Relaxed surfaces of YZnPO (P4/nmm)

Miller indices refer to the conventional cell with roughly a = 3.9 Å, c = 8.6 Å. A slab's termination, or an adsorbate's site, needn't be the most stable one. Unless it was free, the lattice is the bulk crystal's, which may come from another functional.

A (102) slab (8 O, 8 P, 8 Y and 8 Zn atoms), relaxed in r2SCAN+rVV10:
32
Lattice="3.8701 0 0 0 11.58 0 0 0 25.3749" pbc="T T F"
O 0.968 1.195 7.661
Zn 0.968 7.052 7.851
P 0.968 4.627 8.023
Y 2.903 2.008 8.38
P 2.903 8.232 8.416
Y 0.968 10.703 8.484
Zn 2.903 5.655 9.01
O 2.903 11.535 9.139
Zn 0.968 4.475 10.464
O 0.968 10.267 10.6
P 0.968 2.067 10.959
Y 0.968 8.121 11.233
Y 2.903 11.085 11.365
P 2.903 5.604 11.514
Zn 2.903 3.203 11.966
O 2.903 8.949 11.966
Zn 0.968 1.849 13.409
O 0.968 7.683 13.409
P 0.968 11.028 13.861
Y 0.968 5.548 14.01
Y 2.903 8.511 14.142
P 2.903 2.986 14.416
O 2.903 6.365 14.775
Zn 2.903 0.578 14.911
O 0.968 5.097 16.236
Zn 0.968 10.977 16.365
Y 2.903 5.93 16.891
Y 0.968 3.044 16.995
P 0.968 8.401 16.959
P 2.903 0.426 17.352
Zn 2.903 9.58 17.524
O 2.903 3.857 17.714

A (103) slab (10 O, 10 P, 10 Y and 10 Zn atoms), relaxed in r2SCAN+rVV10 with the first 13 atoms held:
40
Lattice="3.8701 0 0 0 14.4563 0 0 0 26.8838" pbc="T T F"
Zn 2.903 1.247 12.262
P 2.903 3.697 12.316
O 0.968 8.475 12.262
Y 0.968 6.262 12.527
Y 2.903 9.133 13.149
O 2.903 6.921 13.415
P 0.968 11.699 13.36
Zn 0.968 14.149 13.415
P 2.903 0.588 14.622
O 0.968 5.367 14.567
Zn 2.903 12.595 14.567
Y 0.968 3.154 14.833
Y 2.903 6.025 15.455
O 0.968 0.497 7.739
Y 0.968 12.848 8.071
Y 2.903 1.137 8.666
P 0.968 3.555 8.715
O 2.903 13.289 8.841
Zn 0.968 5.926 8.958
P 2.903 6.965 9.728
O 0.968 11.52 9.815
Zn 2.903 4.377 9.95
Y 0.968 9.282 10.282
Y 2.903 12.206 10.915
P 0.968 0.369 11.011
O 2.903 10.017 11.044
Zn 0.968 2.85 11.089
P 0.968 8.644 15.643
O 2.903 3.792 15.671
Zn 0.968 11.079 15.866
O 0.968 2.188 16.839
P 2.903 12.032 16.91
Zn 2.903 9.564 17.062
Y 0.968 0.052 17.295
Y 2.903 2.921 17.678
Zn 0.968 7.912 18.012
O 2.903 0.742 18.124
P 0.968 5.208 18.134
Zn 2.903 6.297 18.885
P 2.903 8.613 19.257

A (101) slab (6 O, 6 P, 6 Y and 6 Zn atoms), relaxed in r2SCAN+rVV10:
24
Lattice="3.8701 0 0 0 9.4427 0 0 0 25.3578" pbc="T T F"
P 0.968 5.799 7.624
O 0.968 2.493 8.229
Zn 2.903 6.882 8.174
Y 2.903 3.519 8.599
Y 0.968 0.87 9.7
Zn 0.968 6.537 9.938
O 2.903 1.883 10.061
P 2.903 8.026 10.42
P 0.968 4.46 11.253
Zn 2.903 5.887 11.751
O 0.968 1.182 11.857
Y 2.903 2.205 12.283
Y 0.968 8.75 13.075
O 2.903 0.33 13.5
Zn 0.968 5.067 13.606
P 2.903 6.495 14.104
P 0.968 2.928 14.938
O 0.968 9.072 15.296
Zn 2.903 4.418 15.42
Y 2.903 0.642 15.658
Y 0.968 7.436 16.759
O 2.903 8.462 17.129
Zn 0.968 4.073 17.183
P 2.903 5.156 17.734
